Relaxed structures: P6/mmm YSi2(10-10) on F-43m CdS(110)

3 cells of YSi2(10-10) on 2 of CdS(110), with [1-210] along [1-10]; the film is strained by +1.9% and −1.7% in the plane and −0.5% along its normal. The learned potential PET-MAD placed the film on the substrate, for up to three pairs of terminations. DFT then relaxed up to 6 Å on each side of the interface, with the rest of the substrate held and the rest of the film rigid, and the same atoms of each slab alone.

The strained slab of P6/mmm YSi2(10-10) alone (24 Si and 12 Y atoms), relaxed in r2SCAN+rVV10:
36
Lattice="4.1451 0 0 0 11.7241 0 0 0 25.92" pbc="T T F"
Si 4.129 2.257 6.683
Si 4.129 6.165 6.683
Si 4.129 10.073 6.683
Y 2.057 0.303 7.779
Y 2.057 4.211 7.779
Y 2.057 8.12 7.779
Si 4.13 2.258 8.953
Si 4.13 6.166 8.952
Si 4.13 10.074 8.952
Si 2.057 2.256 10.093
Si 2.057 6.164 10.093
Si 2.057 10.072 10.093
Y 4.13 0.303 11.286
Y 4.13 4.212 11.286
Y 4.13 8.12 11.286
Si 2.058 2.26 12.386
Si 2.058 6.168 12.386
Si 2.058 10.076 12.386
Si 4.13 2.255 13.536
Si 4.13 6.163 13.536
Si 4.13 10.071 13.536
Y 2.056 0.303 14.658
Y 2.056 4.212 14.658
Y 2.056 8.12 14.658
Si 4.127 2.258 15.858
Si 4.127 6.166 15.858
Si 4.127 10.074 15.858
Si 2.058 2.26 17.034
Si 2.058 6.168 17.034
Si 2.058 10.076 17.034
Y 4.127 0.302 18.241
Y 4.127 4.21 18.241
Y 4.127 8.118 18.241
Si 2.051 2.255 19.313
Si 2.051 6.162 19.313
Si 2.051 10.07 19.313
